Relaxed point defects in AgGa2AsSe2 (I-4m2)

Each is one defect in a periodic cell, named by the atoms that it adds and removes. Nearby atoms may have rearranged, and its site needn't be the most stable one. Unless it was free, the lattice is the bulk crystal's, which may come from another functional.

Se in place of one As atom (Ag25As24Ga50Se51, charge +1), relaxed in r2SCAN+rVV10:
150
Lattice="-9.9085 -9.9085 -9.1178 -9.9085 9.9085 -9.1178 9.9085 -9.9085 -9.1178" pbc="T T T"
Ga -7.835 -7.929 -24.272
Ga -7.906 -11.904 -24.202
As -5.929 -11.902 -22.797
Se -9.906 -7.926 -22.794
As -5.929 -7.925 -22.784
Ga -5.935 -9.925 -21.392
Ga -13.885 -5.929 -21.385
Ga -5.925 -5.927 -21.386
Ga -9.91 -5.856 -21.317
Se -3.965 -13.857 -19.96
Se -7.926 -9.871 -19.964
Se -3.963 -9.902 -19.966
Se -11.899 -5.983 -19.956
Se -7.918 -5.984 -19.962
Se -3.954 -5.951 -19.959
Se -3.963 -1.985 -19.953
Se -15.864 -1.98 -19.948
Se -11.896 -1.986 -19.947
Se -7.928 -1.989 -19.948
Ag -3.933 -15.837 -18.239
Ag -7.913 -11.859 -18.232
Ag -3.952 -11.876 -18.234
Ag -7.904 -7.925 -18.175
Ag -3.921 -7.927 -18.233
Ag -0.001 -7.928 -18.234
Ag -11.879 -3.973 -18.24
Ag -7.921 -3.98 -18.242
Ag -3.955 -3.969 -18.235
Ag 0 -4.003 -18.234
Se -1.946 -15.854 -16.506
Se -5.933 -11.893 -16.51
Se -1.976 -11.893 -16.505
Se -9.904 -7.935 -16.491
Se -5.903 -7.935 -16.501
Se -1.967 -7.931 -16.497
Se -13.873 -3.976 -16.522
Se -9.903 -3.971 -16.517
Se -5.939 -3.976 -16.518
Se -1.979 -3.967 -16.507
Se -17.874 -0.01 -16.514
Se -13.876 -0.008 -16.524
Se -9.898 -0.008 -16.519
Se -5.925 -0.007 -16.524
Se -1.948 -0.008 -16.513
Ga -1.997 -13.865 -15.077
Ga 2.001 -13.855 -15.085
Ga -5.94 -9.917 -15.078
Ga -1.984 -9.912 -15.077
Ga 1.978 -9.906 -15.076
Ga -9.907 -5.94 -15.079
Ga -5.939 -5.948 -15.082
Ga -1.981 -5.946 -15.079
Ga 1.978 -5.948 -15.077
Ga -13.861 -1.992 -15.104
Ga -9.905 -1.987 -15.094
Ga -5.952 -1.99 -15.101
Ga -1.999 -1.992 -15.081
Ga -13.86 1.975 -15.107
Ga -9.907 1.975 -15.1
Ga -5.951 1.975 -15.106
Ga -2.068 1.974 -15.143
As -3.974 -13.859 -13.672
As 0.004 -13.857 -13.687
As 3.976 -13.861 -13.677
As -7.925 -9.912 -13.674
As -3.961 -9.908 -13.666
As -0.004 -9.908 -13.668
As 3.96 -9.908 -13.671
As -11.892 -5.944 -13.678
As -7.923 -5.942 -13.676
As -3.96 -5.944 -13.67
As -0.003 -5.945 -13.668
As 3.961 -5.948 -13.674
As -11.889 -1.981 -13.685
As -7.925 -1.981 -13.683
As -3.977 -1.997 -13.676
As 0.001 -1.997 -13.693
As -11.889 1.979 -13.685
As -7.926 1.978 -13.685
As -3.978 1.979 -13.66
Ga 3.962 -11.881 -12.254
Ga -7.92 -7.926 -12.274
Ga -3.966 -7.923 -12.259
Ga -0.005 -7.926 -12.252
Ga 3.959 -7.926 -12.261
Ga -11.897 -3.959 -12.273
Ga -7.927 -3.958 -12.27
Ga -3.969 -3.971 -12.252
Ga 3.957 -3.972 -12.26
Ga -11.891 -0.001 -12.277
Ga -7.929 -0.001 -12.275
Ga -3.976 -0.02 -12.27
Ga -11.886 3.961 -12.276
Ga -7.927 3.959 -12.275
Ga -3.971 -11.881 -12.249
Ga -0.004 -11.879 -12.246
Ga -0.005 -3.97 -12.247
Ga -0.007 -0.086 -12.209
Se -9.915 -7.921 -10.862
Se -9.914 -3.92 -10.851
Se -9.911 0.016 -10.855
Se -9.908 3.946 -10.853
Se -5.951 -7.92 -10.836
Se -1.988 -7.915 -10.834
Se 1.982 -7.917 -10.835
Se 5.944 -7.919 -10.838
Se -5.955 -3.957 -10.835
Se -1.987 -3.942 -10.829
Se 1.979 -3.943 -10.831
Se -5.951 0.003 -10.845
Se -1.99 0.033 -10.84
Se -5.95 3.957 -10.842
Se -9.913 7.887 -10.847
Ag -9.909 -5.921 -9.177
Ag -5.957 -9.894 -9.112
Ag -1.967 -9.894 -9.118
Ag 1.999 -9.898 -9.12
Ag 5.973 -9.899 -9.123
Ag -5.965 -5.939 -9.111
Ag -1.975 -5.927 -9.114
Ag 1.997 -5.928 -9.117
Ag -5.953 -1.974 -9.117
Ag -1.973 -1.955 -9.11
Ag -9.908 -1.937 -9.118
Ag -5.984 1.981 -9.118
Ag -1.996 1.98 -9.058
Ag -5.951 5.941 -9.118
Se -7.968 -5.938 -7.392
Se -3.974 -5.949 -7.405
Se 0.007 -5.948 -7.4
Se 3.983 -5.949 -7.405
Se -7.935 -1.975 -7.392
Se -3.969 -1.982 -7.4
Se 0.007 -1.985 -7.395
Se -7.944 1.98 -7.381
Se -4.003 1.975 -7.388
Se -7.933 5.939 -7.392
Ga -3.954 -3.967 -5.982
Ga 0.001 -3.971 -5.974
Ga 3.955 -3.972 -5.974
Ga -3.97 -0.009 -5.967
Ga -0.002 -0.016 -5.957
Ga -3.966 3.96 -5.968
As -1.981 -3.967 -4.564
As 1.979 -3.966 -4.56
As -1.988 -0.008 -4.558
Ga -1.996 1.979 -3.16
Ga -1.989 -1.988 -3.149
Ga 1.981 -1.985 -3.148
Ag 0 -0.014 -0.062

Ag in place of one Ga atom (Ag10As9Ga17Se18, charge -2), loosely relaxed in r2SCAN+rVV10:
54
Lattice="11.8902 0 0 0 11.8902 0 5.9451 5.9451 9.1178" pbc="T T T"
Ag 7.805 3.655 0.005
Ag 11.765 7.782 0.011
Ag 3.789 11.702 0.022
Ag 7.785 11.703 0.011
Ag 11.748 11.743 0.018
Se 1.955 4.02 1.693
Se 5.876 3.982 1.7
Se 9.858 4.01 1.703
Se 1.941 8.022 1.71
Se 5.875 7.999 1.718
Se 9.826 8.013 1.693
Se 5.879 11.938 1.731
Se 9.837 11.942 1.737
Se 1.918 11.953 1.75
Ga 2.02 6.016 3.083
Ga 5.979 5.981 3.099
Ga 9.946 6.015 3.082
Ga 13.841 2.074 3.175
Ga 10.023 9.939 3.176
Ga 5.978 9.959 3.178
Ga 13.831 9.952 3.199
Ga 5.978 13.917 3.17
Ga 10.012 13.947 3.161
As 4.004 5.994 4.519
As 7.965 5.985 4.509
As 11.929 6.005 4.478
As 7.99 13.888 4.544
As 3.985 9.98 4.568
As 7.989 9.976 4.55
As 11.923 10.045 4.634
As 11.926 13.843 4.598
As 3.98 13.889 4.559
Ga 11.937 3.993 5.826
Ga 11.942 7.997 5.848
Ga 4.014 3.997 5.93
Ga 7.973 3.992 5.925
Ga 4.02 7.98 5.942
Ga 7.977 7.974 5.926
Ga 4.002 11.933 6.048
Ga 8.018 11.929 6.031
Ag 12.022 11.956 6.317
Se 9.975 7.773 7.311
Se 13.909 7.793 7.317
Se 9.976 15.839 7.316
Se 13.902 15.826 7.315
Se 6.005 7.871 7.374
Se 6.023 11.857 7.374
Se 5.997 15.813 7.366
Se 9.785 11.813 7.575
Se 14.205 11.78 7.666
Ag 9.733 9.63 9.041
Ag 17.72 9.811 9.09
Ag 13.681 13.835 9.071
Ag 9.758 13.854 9.077

Ag in place of one Ga atom (Ag10As9Ga17Se18), loosely relaxed in r2SCAN+rVV10:
54
Lattice="11.8902 0 0 0 11.8902 0 5.9451 5.9451 9.1178" pbc="T T T"
Ag 11.776 3.828 0.013
Ag 11.768 7.789 0.005
Ag 3.914 7.929 0.019
Ag 7.894 7.948 0.021
Ag 11.703 11.741 0.014
Se 1.958 3.978 1.699
Se 5.935 3.988 1.684
Se 9.871 3.999 1.744
Se 1.943 7.954 1.697
Se 5.943 7.996 1.723
Se 1.91 11.9 1.69
Se 5.879 11.927 1.723
Se 9.794 11.908 1.721
Se 9.888 7.968 1.756
Ga 5.977 5.974 3.106
Ga 13.909 5.97 3.1
Ga 13.844 9.913 3.139
Ga 5.969 13.902 3.147
Ga 9.911 13.878 3.147
Ga 13.892 13.878 3.117
Ga 9.924 5.984 3.161
Ga 9.928 9.937 3.178
Ga 5.957 9.957 3.181
As 3.999 5.976 4.524
As 11.935 5.954 4.538
As 11.897 9.976 4.548
As 11.915 13.844 4.503
As 3.982 13.874 4.546
As 7.937 5.97 4.552
As 3.957 9.954 4.559
As 7.942 9.962 4.586
As 7.945 13.875 4.574
Ga 11.93 3.925 5.918
Ga 4.015 3.979 5.924
Ga 4.005 7.959 5.942
Ga 11.922 7.967 5.924
Ga 7.938 3.977 5.951
Ga 7.93 7.958 5.955
Ga 4.007 11.912 6.018
Ga 7.95 11.912 6.05
Ag 11.923 11.925 6.123
Se 9.944 7.848 7.357
Se 5.968 7.858 7.393
Se 13.901 7.906 7.369
Se 5.973 11.823 7.417
Se 5.97 15.796 7.385
Se 9.95 15.822 7.353
Se 13.915 15.84 7.351
Se 9.806 11.88 7.543
Se 14.07 11.927 7.546
Ag 9.806 9.739 9.07
Ag 13.853 9.836 9.085
Ag 9.779 17.706 9.106
Ag 13.698 17.745 9.075

Ag in place of one Ga atom (Ag10As9Ga17Se18, charge -1, atomic moments summing to 0.7 μB), relaxed in r2SCAN+rVV10:
54
Lattice="11.8902 0 0 0 11.8902 0 5.9451 5.9451 9.1178" pbc="T T T"
Ag 11.767 7.778 0.015
Ag 11.731 11.74 0
Ag 3.807 11.751 0.013
Se 1.957 3.995 1.706
Se 5.911 3.986 1.688
Se 9.873 4.001 1.723
Se 1.939 7.978 1.716
Se 5.876 7.993 1.719
Se 9.846 7.976 1.716
Se 1.909 11.927 1.726
Se 5.879 11.931 1.728
Se 9.829 11.924 1.726
Ga 2.024 5.984 3.104
Ga 5.978 5.977 3.101
Ga 9.943 5.996 3.123
Ga 9.98 9.927 3.161
Ga 13.853 9.931 3.166
Ga 5.972 9.953 3.176
Ga 5.976 13.913 3.155
Ga 9.954 13.908 3.153
Ga 13.878 13.917 3.151
As 4.006 5.978 4.528
As 7.955 5.975 4.525
As 11.936 5.98 4.519
As 11.919 13.868 4.546
As 3.98 9.964 4.567
As 7.975 9.963 4.559
As 11.918 9.992 4.57
As 3.989 13.88 4.557
As 7.967 13.882 4.56
Ga 4.021 3.985 5.935
Ga 7.962 3.987 5.938
Ga 11.933 3.969 5.899
Ga 4.018 7.964 5.943
Ga 7.96 7.962 5.934
Ga 11.94 7.982 5.897
Ga 4.025 11.918 6.034
Ga 7.995 11.914 6.033
Ag 12.006 11.934 6.166
Se 9.962 7.823 7.336
Se 13.913 15.851 7.342
Se 5.994 7.86 7.381
Se 13.913 7.873 7.352
Se 6.016 11.833 7.398
Se 5.991 15.791 7.377
Se 9.959 15.837 7.35
Se 9.828 11.842 7.525
Se 14.137 11.894 7.594
Ag 9.758 9.705 9.058
Ag 13.818 9.768 9.094
Ag 17.729 9.78 9.11
Ag 9.765 13.837 9.087
Ag 13.724 13.896 9.114
Ag 13.723 17.721 9.111

Ga in place of one Se atom (Ag9As9Ga19Se17, charge -1), relaxed in r2SCAN+rVV10:
54
Lattice="11.8902 0 0 0 11.8902 0 5.9451 5.9451 9.1178" pbc="T T T"
Ag 7.752 11.83 0.035
Ag 3.842 11.881 0.033
Ag 3.882 3.815 0.055
Ag 7.76 3.765 0.054
Ag 11.761 7.736 0.321
Se 2.251 7.949 1.617
Se 1.92 3.998 1.719
Se 9.86 4.002 1.733
Ga 6.073 8.011 1.734
Se 9.549 7.958 1.68
Se 1.914 11.939 1.736
Se 9.841 11.934 1.743
Se 5.898 4.023 1.796
Se 5.878 12.06 1.77
Ga 2.104 5.983 3.132
Ga 6.006 6.08 3.143
Ga 2.099 9.924 3.125
Ga 9.874 9.917 3.145
Ga 6.01 9.979 3.054
Ga 5.986 2.084 3.194
Ga 9.873 6 3.152
Ga 9.936 13.915 3.17
Ga 13.921 13.918 3.166
As 11.94 6.022 4.466
As 11.937 9.9 4.455
As 4.076 9.953 4.547
As 4.048 5.946 4.593
As 7.954 5.93 4.632
As 7.924 9.983 4.592
As 4.002 13.914 4.597
As 7.975 13.916 4.609
As 11.929 13.909 4.571
Ga 11.942 4.051 5.924
Ga 4.041 7.96 5.946
Ga 11.961 7.964 5.933
Ga 11.94 11.866 5.914
Ga 4.001 3.994 6.018
Ga 7.986 7.964 5.954
Ga 4.027 11.901 5.968
Ga 7.962 11.922 6.011
Ga 7.985 3.981 6.052
Se 13.923 11.722 7.328
Se 6.011 7.848 7.406
Se 9.99 7.919 7.362
Se 13.935 7.887 7.361
Se 9.974 11.789 7.365
Se 10.003 15.904 7.413
Se 13.888 15.879 7.397
Se 5.984 11.915 7.458
Se 5.986 15.702 7.458
Ag 13.081 13.711 8.668
Ag 10.281 13.763 9.001
Ag 17.672 9.801 9.069
Ag 17.663 17.645 9.109

Ga in place of one Se atom (Ag9As9Ga19Se17, charge +1), relaxed in r2SCAN+rVV10:
54
Lattice="11.8902 0 0 0 11.8902 0 5.9451 5.9451 9.1178" pbc="T T T"
Ag 11.713 11.737 0.026
Ag 3.82 11.839 0.003
Ag 7.691 11.773 0.045
Ag 11.839 7.833 0.267
Se 2.263 7.989 1.645
Se 5.905 3.857 1.67
Se 1.931 4.003 1.694
Se 9.832 4.005 1.692
Se 9.646 7.985 1.664
Se 1.916 11.947 1.717
Se 9.8 11.953 1.719
Se 5.834 11.983 1.79
Ga 5.965 8.112 1.944
Ga 5.991 5.767 3.066
Ga 2.081 5.977 3.107
Ga 9.919 5.979 3.109
Ga 2.073 9.973 3.14
Ga 9.859 9.974 3.143
Ga 9.942 13.93 3.135
Ga 13.924 13.924 3.135
Ga 6 13.891 3.218
Ga 5.948 10.076 3.271
As 4.048 5.984 4.547
As 7.947 5.995 4.543
As 11.948 6.002 4.476
As 11.917 9.904 4.465
As 11.934 13.906 4.531
As 7.946 10.017 4.644
As 3.996 13.92 4.588
As 7.997 13.917 4.602
As 3.985 10.004 4.659
Ga 11.956 4.011 5.915
Ga 11.939 7.955 5.921
Ga 11.941 11.886 5.895
Ga 4.006 3.981 6.017
Ga 7.953 3.989 6.012
Ga 4.035 7.967 5.983
Ga 7.939 7.987 5.972
Ga 4.023 11.97 6.048
Ga 7.99 11.964 6.062
Se 9.96 7.858 7.336
Se 13.911 7.802 7.351
Se 5.995 7.872 7.428
Se 10.02 11.815 7.406
Se 13.891 11.821 7.373
Se 5.989 15.78 7.439
Se 13.876 15.792 7.44
Se 10.01 15.852 7.417
Se 6.006 11.962 7.486
Ag 13.739 9.745 9.035
Ag 9.762 9.729 9.089
Ag 17.679 9.843 9.076
Ag 13.363 13.665 9.079
Ag 10.31 13.77 9.08

Ga in place of one Se atom (Ag9As9Ga19Se17, atomic moments summing to 0.6 μB), relaxed in r2SCAN+rVV10:
54
Lattice="11.8902 0 0 0 11.8902 0 5.9451 5.9451 9.1178" pbc="T T T"
Ag 3.853 3.819 0.017
Ag 7.784 3.777 0.02
Ag 7.753 11.838 0.042
Ag 3.839 11.878 0.023
Ag 11.747 7.756 0.3
Se 2.218 7.961 1.626
Se 5.896 3.941 1.745
Se 1.924 3.997 1.705
Se 9.857 4.003 1.72
Se 9.555 7.969 1.679
Se 1.914 11.94 1.719
Se 9.837 11.945 1.738
Ga 6.073 8.051 1.81
Se 5.872 12.038 1.773
Ga 6.001 5.927 3.1
Ga 2.09 5.974 3.117
Ga 9.898 5.997 3.129
Ga 2.094 9.946 3.121
Ga 9.875 9.934 3.138
Ga 6.007 10.029 3.129
Ga 13.924 13.916 3.144
Ga 5.999 13.935 3.219
Ga 9.942 13.923 3.161
As 11.935 9.888 4.448
As 11.945 6.015 4.472
As 4.043 5.96 4.57
As 7.957 5.965 4.594
As 4.054 9.969 4.573
As 7.944 10.001 4.616
As 3.996 13.916 4.591
As 7.991 13.917 4.616
As 11.94 13.906 4.554
Ga 11.945 4.035 5.915
Ga 11.955 7.958 5.933
Ga 11.948 11.86 5.887
Ga 4.006 3.985 6.017
Ga 7.966 3.991 6.036
Ga 4.042 7.964 5.954
Ga 7.971 7.98 5.966
Ga 4.04 11.925 5.986
Ga 7.988 11.94 6.041
Se 13.917 11.723 7.323
Se 6.004 7.854 7.411
Se 9.982 7.903 7.355
Se 13.932 7.863 7.355
Se 10.017 11.813 7.388
Se 10.006 15.89 7.418
Se 13.878 15.861 7.417
Se 5.999 11.927 7.464
Se 5.986 15.719 7.45
Ag 13.097 13.679 8.719
Ag 17.677 9.814 9.069
Ag 10.232 13.785 9.06
Ag 17.661 17.651 9.112

One interstitial Ga atom (Ag9As9Ga19Se18, charge +3), loosely relaxed in r2SCAN+rVV10:
55
Lattice="11.8902 0 0 0 11.8902 0 5.9451 5.9451 9.1178" pbc="T T T"
Ag 7.906 11.432 0.001
Ag 3.813 3.795 0.054
Ag 11.719 3.813 0.07
Ag 3.906 11.816 0.118
Ag 11.804 11.806 0.064
Ga 7.943 8.968 0.752
Se 1.916 3.999 1.742
Se 9.798 4.03 1.724
Se 5.888 4.072 1.743
Se 9.97 8.1 1.696
Se 1.911 7.959 1.808
Se 5.868 8.138 1.832
Se 1.964 11.93 1.776
Se 5.998 12.009 1.765
Se 9.903 11.956 1.77
Ga 6.062 2.119 3.185
Ga 9.964 2.078 3.171
Ga 9.938 5.944 3.173
Ga 13.943 5.936 3.171
Ga 6.047 5.968 3.212
Ga 13.944 9.968 3.188
Ga 13.948 13.929 3.158
Ga 10.006 10.054 3.271
Ga 5.972 10.175 3.355
As 4.035 6.028 4.58
As 11.95 5.972 4.554
As 8.009 6.076 4.608
As 11.993 9.849 4.62
As 8.014 10.014 4.648
As 4.049 13.91 4.566
As 11.968 13.858 4.56
As 8.021 13.981 4.617
As 3.97 9.955 4.688
Ga 4.218 4.015 5.928
Ga 11.863 3.969 5.919
Ga 12.005 11.845 5.944
Ga 8.045 4.072 6.003
Ga 4.061 11.984 6.042
Ga 8.002 12.014 6.037
Ga 4.043 7.937 6.087
Ga 11.946 7.873 6.068
Ga 7.997 8.028 6.054
Se 13.989 15.578 7.313
Se 6.032 11.811 7.446
Se 10.025 11.79 7.426
Se 6.086 15.876 7.435
Se 13.934 7.681 7.52
Se 6.031 7.889 7.462
Se 9.97 7.865 7.458
Se 13.956 11.757 7.465
Se 10.007 15.872 7.467
Ag 12.219 13.43 8.397
Ag 9.533 13.766 9.049
Ag 13.675 9.649 9.114
Ag 5.962 13.782 9.053

One interstitial Ga atom (Ag9As9Ga19Se18, charge +2, atomic moments summing to 0.7 μB), loosely relaxed in r2SCAN+rVV10:
55
Lattice="11.8902 0 0 0 11.8902 0 5.9451 5.9451 9.1178" pbc="T T T"
Ag 7.783 3.779 0.035
Ag 11.74 3.804 0.026
Ag 11.828 11.74 0.014
Ag 3.813 11.807 0.027
Ag 3.847 3.789 0.057
Ag 7.889 11.638 0.064
Ga 7.99 9.236 1.018
Se 1.924 3.992 1.729
Se 9.85 3.989 1.739
Se 1.966 7.961 1.746
Se 5.899 4.039 1.757
Se 9.982 7.999 1.795
Se 1.949 11.921 1.768
Se 9.956 11.929 1.777
Se 5.89 12.004 1.757
Se 5.831 8.049 1.857
Ga 2.047 5.953 3.141
Ga 6.015 5.942 3.229
Ga 9.934 5.912 3.191
Ga 2.068 9.943 3.166
Ga 9.967 13.924 3.18
Ga 13.929 13.92 3.156
Ga 6.026 13.968 3.194
Ga 10.05 10.004 3.281
Ga 5.95 10.128 3.308
As 11.946 5.99 4.531
As 4.007 6.002 4.587
As 7.988 5.999 4.614
As 12.026 9.885 4.631
As 8.007 9.979 4.607
As 4.02 13.9 4.568
As 8.002 13.922 4.6
As 11.957 13.864 4.57
As 3.978 9.95 4.677
Ga 4.088 3.987 5.945
Ga 11.873 4.001 5.885
Ga 7.987 4.002 6.005
Ga 11.966 7.896 6.041
Ga 7.997 7.984 6.009
Ga 12.008 11.874 5.984
Ga 4.048 11.97 6.036
Ga 8.012 11.957 6.025
Ga 4.041 7.933 6.061
Se 13.889 15.781 7.302
Se 6.037 7.856 7.436
Se 9.976 7.879 7.42
Se 6.031 11.808 7.433
Se 10.022 11.786 7.421
Se 6.009 15.79 7.415
Se 9.982 15.848 7.417
Se 13.942 7.785 7.498
Se 13.961 11.795 7.472
Ag 12.496 13.677 8.442
Ag 17.777 13.732 9.115
Ag 9.714 13.752 9.052

One interstitial Ga atom (Ag25As25Ga51Se50, charge +1), relaxed in r2SCAN+rVV10:
151
Lattice="-9.9085 -9.9085 -9.1178 -9.9085 9.9085 -9.1178 9.9085 -9.9085 -9.1178" pbc="T T T"
Ga -7.923 -11.887 -24.182
Ga -7.925 -7.915 -24.196
Ga -11.884 -7.811 -24.106
As -5.941 -11.885 -22.781
As -9.883 -7.904 -22.752
As -5.942 -7.92 -22.79
Ga -5.94 -13.873 -21.382
Ga -9.903 -9.896 -21.356
Ga -5.941 -9.899 -21.378
Ga -13.884 -5.923 -21.353
Ga -9.898 -5.92 -21.353
Ga -5.957 -5.935 -21.387
Se -3.954 -13.865 -19.966
Se -3.955 -9.896 -19.962
Se -3.959 -5.922 -19.971
Se -15.831 -1.995 -19.967
Se -11.892 -1.993 -19.959
Se -7.957 -1.996 -19.973
Se -7.915 -9.898 -19.947
Se -11.89 -5.93 -19.946
Se -7.913 -5.92 -19.939
Ag -3.953 -15.851 -18.264
Ag -0.047 -15.854 -18.251
Ag -3.961 -11.88 -18.254
Ag -0.039 -11.888 -18.255
Ag -3.947 -7.905 -18.261
Ag -0.055 -7.904 -18.255
Ag -7.911 -11.894 -18.245
Ag -11.896 -7.908 -18.224
Ag -7.918 -7.916 -18.235
Ag -15.854 -3.952 -18.206
Ag -11.881 -3.962 -18.213
Ag -3.965 -3.961 -18.233
Ag -7.909 -3.946 -18.209
Ga -1.968 -1.969 -18.236
Ag -7.903 -0.056 -18.216
Ag -15.854 -0.046 -18.22
Ag -11.887 -0.039 -18.215
Se -1.995 -15.83 -16.503
Se -5.931 -11.892 -16.524
Se -1.993 -11.892 -16.51
Se -1.996 -7.957 -16.498
Se -9.9 -7.917 -16.522
Se -5.922 -7.913 -16.531
Se -13.868 -3.955 -16.504
Se -9.898 -3.956 -16.506
Se -5.926 -3.959 -16.497
Se -17.836 -0.002 -16.494
Se -13.873 -0.002 -16.504
Se -9.896 0 -16.51
Se -5.925 -0.004 -16.496
Se -1.976 -4.05 -16.4
Se -1.975 0.077 -16.397
Ga -5.922 -13.885 -15.117
Ga -1.986 -13.858 -15.079
Ga 1.954 -13.884 -15.119
Ga -9.897 -9.905 -15.113
Ga -5.921 -9.899 -15.117
Ga -1.987 -9.93 -15.075
Ga 1.952 -9.895 -15.117
Ga -5.935 -5.958 -15.082
Ga 1.978 -5.959 -15.078
Ga -9.9 -5.943 -15.091
Ga -13.871 -1.978 -15.076
Ga -9.907 -1.976 -15.082
Ga -5.946 -1.981 -15.066
Ga -13.873 1.983 -15.086
Ga -9.9 1.986 -15.091
Ga -5.935 1.994 -15.082
Ga -1.978 -6.066 -14.985
Ga -1.983 -1.991 -14.987
As -3.965 -13.874 -13.675
As -0.003 -13.875 -13.679
As 3.937 -13.89 -13.719
As -7.904 -9.882 -13.718
As -3.967 -9.912 -13.672
As -0.004 -9.911 -13.676
As 3.94 -9.885 -13.721
As -11.886 -5.941 -13.689
As -7.92 -5.943 -13.679
As 3.963 -5.945 -13.676
As -11.886 -1.978 -13.676
As -7.928 -1.975 -13.666
As -11.885 1.98 -13.684
As -7.921 1.988 -13.676
As -3.982 -5.972 -13.633
As 0.023 -5.969 -13.631
As -3.983 -1.983 -13.631
As 0.021 -1.982 -13.634
As -3.978 2.003 -13.636
Ga -7.812 -11.883 -12.364
Ga 3.843 -11.886 -12.368
Ga -3.95 -11.894 -12.272
Ga -0.022 -11.894 -12.278
Ga -11.889 -7.923 -12.287
Ga -7.915 -7.925 -12.273
Ga 3.95 -7.93 -12.274
Ga -11.886 -3.962 -12.276
Ga -7.924 -3.964 -12.266
Ga -11.885 0.002 -12.269
Ga -7.922 0.01 -12.26
Ga -11.89 3.964 -12.285
Ga -7.915 3.974 -12.27
Ga -3.976 -7.954 -12.233
Ga 0.013 -7.955 -12.234
Ga -3.963 -3.981 -12.238
Ga 0.003 -3.977 -12.238
Ga -3.958 0.014 -12.238
Se 5.858 -11.881 -10.95
Se -9.912 -7.929 -10.857
Se 5.95 -7.931 -10.859
Se -9.913 3.985 -10.855
Se -5.962 -7.957 -10.82
Se -1.98 -7.959 -10.828
Se 1.998 -7.966 -10.82
Se -9.91 -3.964 -10.849
Se -5.952 -3.973 -10.83
Se -1.98 -3.98 -10.82
Se 1.994 -3.972 -10.832
Se -9.909 0.013 -10.842
Se -5.947 0.007 -10.829
Se -1.976 0.011 -10.82
Se -5.959 3.984 -10.819
Ag -9.877 -9.876 -9.116
Ag 5.94 -9.886 -9.118
Ag -5.962 -5.962 -9.116
Ag -1.987 -5.985 -9.113
Ag 1.983 -5.969 -9.127
Ag -5.987 -1.987 -9.122
Ag -1.987 -1.986 -9.117
Ag -5.973 1.985 -9.11
Ag -9.887 5.941 -9.114
Se -7.958 -5.962 -7.414
Se -3.973 -5.953 -7.403
Se 3.982 -5.959 -7.416
Se 0.007 -5.948 -7.405
Se -7.961 -1.98 -7.406
Se -3.982 -1.981 -7.415
Se 0.009 -1.977 -7.413
Se -7.968 1.997 -7.414
Se -3.976 1.994 -7.404
Se -7.932 5.95 -7.374
Ga -3.981 -3.964 -5.996
Ga 0.013 -3.96 -5.996
Ga -3.978 0.003 -5.998
Ga -3.966 3.968 -5.97
As -1.983 -3.982 -4.603
As 2.004 -3.978 -4.598
As -1.984 0.021 -4.6
Ga -1.991 -1.983 -3.246
Se 0.078 -1.974 -1.837

One interstitial Se atom (Ag9As9Ga18Se19, charge -2), loosely relaxed in r2SCAN+rVV10:
55
Lattice="11.8902 0 0 0 11.8902 0 5.9451 5.9451 9.1178" pbc="T T T"
Ag 3.85 0.129 0.018
Ag 4.03 3.918 0.023
Ag 11.745 11.797 0.135
Ag 11.829 3.648 0.151
Se 10.193 7.727 1.646
Se 1.718 8.266 1.569
Se 2.074 4.043 1.716
Se 9.776 11.93 1.745
Se 9.882 3.934 1.783
Se 7.384 8.792 1.817
Se 1.972 12.079 1.765
Se 5.862 12.095 1.787
Se 6.02 3.88 1.852
Se 4.661 7.148 1.957
Ga 2.529 6.176 2.892
Ga 9.671 9.767 2.964
Ga 13.855 10.048 3.136
Ga 5.996 10.068 3.139
Ga 2.112 2.122 3.217
Ga 10.197 5.924 3.169
Ga 9.996 13.858 3.206
Ga 6.036 5.803 3.308
Ga 6.052 13.897 3.298
As 12.279 6.01 4.411
As 11.819 9.953 4.448
As 8.121 6.084 4.51
As 3.999 9.827 4.504
As 11.998 13.926 4.596
As 7.972 10.083 4.699
As 4.065 13.883 4.694
As 8.048 13.935 4.691
As 4.085 5.754 4.801
Ga 12.054 7.966 5.845
Ga 8.073 4.129 5.941
Ga 12.156 4.095 5.896
Ga 4.028 11.796 5.945
Ga 11.988 11.857 5.928
Ga 4.096 7.851 5.982
Ga 8.058 8.049 5.977
Ga 8.114 11.977 6.122
Ga 15.916 15.771 6.247
Se 10.095 8.013 7.335
Se 10.107 16.132 7.283
Se 6.095 7.833 7.415
Se 13.98 7.903 7.386
Se 6.024 11.614 7.363
Se 13.929 11.882 7.408
Se 10.103 12.026 7.521
Se 13.878 15.648 7.55
Se 6.152 15.875 7.484
Ag 5.85 13.669 8.78
Ag 12.367 13.51 8.903
Ag 9.536 14.276 8.918
Ag 13.729 9.851 9.097
Ag 13.641 17.731 9.075

One interstitial Se atom (Ag9As9Ga18Se19), loosely relaxed in r2SCAN+rVV10:
55
Lattice="11.8902 0 0 0 11.8902 0 5.9451 5.9451 9.1178" pbc="T T T"
Ag 11.737 11.736 -0.001
Ag 7.693 3.752 0.13
Ag 11.512 7.807 0.089
Ag 7.706 11.928 0.138
Ag 3.889 7.791 0.254
Se 6.286 9.131 1.026
Se 6.298 6.743 1.099
Se 1.914 4.038 1.723
Se 9.841 4.037 1.738
Se 1.851 8.006 1.713
Se 1.914 11.976 1.734
Se 9.858 11.993 1.749
Se 5.78 3.835 1.834
Se 5.763 12.156 1.793
Se 9.683 8.007 1.866
Ga 13.908 6.017 3.136
Ga 13.917 9.986 3.141
Ga 6.029 10.156 3.132
Ga 2.074 2.063 3.155
Ga 6.032 5.808 3.236
Ga 9.941 5.983 3.194
Ga 9.95 10.03 3.186
Ga 9.997 13.963 3.185
Ga 6.044 13.918 3.331
As 4.028 6.043 4.523
As 4.053 9.932 4.493
As 7.99 5.964 4.641
As 11.944 6.01 4.569
As 7.967 10.002 4.593
As 11.942 9.984 4.561
As 4.01 13.942 4.629
As 8.051 13.935 4.638
As 11.996 13.948 4.583
Ga 4.064 4.082 5.949
Ga 4.049 11.902 5.934
Ga 11.974 4.039 5.993
Ga 4.039 7.995 5.971
Ga 7.976 7.995 5.976
Ga 11.951 7.997 5.965
Ga 8.017 11.953 6.032
Ga 11.96 11.954 5.979
Ga 8.05 4.015 6.061
Se 13.979 11.68 7.328
Se 6.003 7.894 7.41
Se 9.97 7.926 7.386
Se 13.938 7.93 7.377
Se 6 11.903 7.416
Se 9.993 11.932 7.43
Se 6.014 15.788 7.408
Se 10.023 15.777 7.449
Se 14.007 16.073 7.363
Ag 14.553 13.843 8.539
Ag 9.667 17.75 9.044
Ag 17.672 9.836 9.098
Ag 9.724 9.854 9.076
